Relaxed crystal structures

Cu2NiSn3S8 (R-3m), relaxed in r2SCAN+rVV10:
{"group": "R-3m", "cell": {"a": 7.306, "c": 17.604}, "sites": [["Ni", "3a", 0, 0, 0], ["Sn", "9d", 0.5, 0, 0.5], ["Cu", "6c", 0, 0, 0.3852], ["S", "6c", 0, 0, 0.252], ["S", "18h", 0.1572, 0.8428, 0.0809]]}

PdSnIrSbS2 (Pca21), relaxed in r2SCAN+rVV10:
{"group": "Pca2_1", "cell": {"a": 6.101, "b": 12.223, "c": 6.081}, "sites": [["Pd", "4a", 0.0098, 0.1178, 0.5], ["Sn", "4a", 0.6157, 0.1855, 0.6071], ["S", "4a", 0.3835, 0.061, 0.3802], ["Ir", "4a", 0.9923, 0.3844, 0.9894], ["Sb", "4a", 0.3832, 0.3199, 0.1066], ["S", "4a", 0.6228, 0.4357, 0.8664]]}

PdPt2Sn3S3 (Pca21), relaxed in r2SCAN+rVV10:
{"group": "Pca2_1", "cell": {"a": 6.145, "b": 18.461, "c": 6.119}, "sites": [["Pd", "4a", 0.0075, 0.0779, 0.5], ["Sn", "4a", 0.6161, 0.1219, 0.6112], ["S", "4a", 0.3795, 0.0434, 0.3776], ["Pt", "4a", 0.9931, 0.2549, -0.0012], ["Sn", "4a", 0.3856, 0.211, 0.1111], ["S", "4a", 0.6211, 0.2911, 0.876], ["Pt", "4a", 0.0075, 0.4118, 0.4972], ["Sn", "4a", 0.6166, 0.4556, 0.6102], ["S", "4a", 0.3796, 0.3759, 0.3756]]}

PdPt3Sn4S4 (Pca21), relaxed in r2SCAN+rVV10:
{"group": "Pca2_1", "cell": {"a": 6.144, "b": 24.611, "c": 6.119}, "sites": [["Pd", "4a", 0.0074, 0.0584, 0.5], ["Sn", "4a", 0.6161, 0.0915, 0.6112], ["S", "4a", 0.3795, 0.0326, 0.3776], ["Pt", "4a", 0.9931, 0.1912, 0.9988], ["Sn", "4a", 0.3856, 0.1582, 0.1111], ["S", "4a", 0.6211, 0.2184, 0.8759], ["Pt", "4a", 0.0076, 0.3089, 0.4971], ["Sn", "4a", 0.6166, 0.3418, 0.6102], ["S", "4a", 0.3796, 0.282, 0.3756], ["Pt", "4a", 0.9923, 0.4412, 0.997], ["Sn", "4a", 0.3832, 0.4084, 0.1103], ["S", "4a", 0.6198, 0.4681, 0.8754]]}

PdPt3Sn4S4 (P1), relaxed in r2SCAN+rVV10:
{"group": "P1", "cell": {"a": 6.145, "b": 6.154, "c": 6.119, "alpha": 90.06, "beta": 90.21, "gamma": 90.3}, "sites": [["Pd", "1a", 0.9925, 0.265, 0], ["Pt", "1a", 0.0093, 0.7347, 0.4986], ["Pt", "1a", 0.4946, 0.7338, -0.0043], ["Pt", "1a", 0.5072, 0.2639, 0.4979], ["Sn", "1a", 0.6184, 0.8661, 0.6094], ["Sn", "1a", 0.3847, 0.1299, 0.1094], ["Sn", "1a", 0.1178, 0.1329, 0.6133], ["Sn", "1a", 0.888, 0.8632, 0.1096], ["S", "1a", 0.3809, 0.6263, 0.3746], ["S", "1a", 0.6182, 0.3714, 0.875], ["S", "1a", 0.8796, 0.3706, 0.3803], ["S", "1a", 0.1241, 0.6271, 0.8739]]}

PdPt3Sn4S4 (P-1), relaxed in r2SCAN+rVV10:
{"group": "P-1", "cell": {"a": 6.143, "b": 6.193, "c": 12.385, "alpha": 89.74, "beta": 89.82, "gamma": 90.22}, "sites": [["Pd", "2i", 0.0091, 0.1697, 0.3805], ["Pt", "2i", 0.4941, 0.8279, 0.8787], ["Pt", "2i", 0.993, 0.6706, 0.1209], ["Pt", "2i", 0.5045, 0.3296, 0.6212], ["Sn", "2i", 0.1119, 0.058, 0.1812], ["Sn", "2i", 0.3846, 0.9391, 0.6805], ["Sn", "2i", 0.8878, 0.5578, 0.32], ["Sn", "2i", 0.6138, 0.4406, 0.8192], ["S", "2i", 0.8685, 0.2011, 0.5698], ["S", "2i", 0.6274, 0.8046, 0.0683], ["S", "2i", 0.1277, 0.6962, 0.9314], ["S", "2i", 0.3761, 0.3041, 0.4317]]}
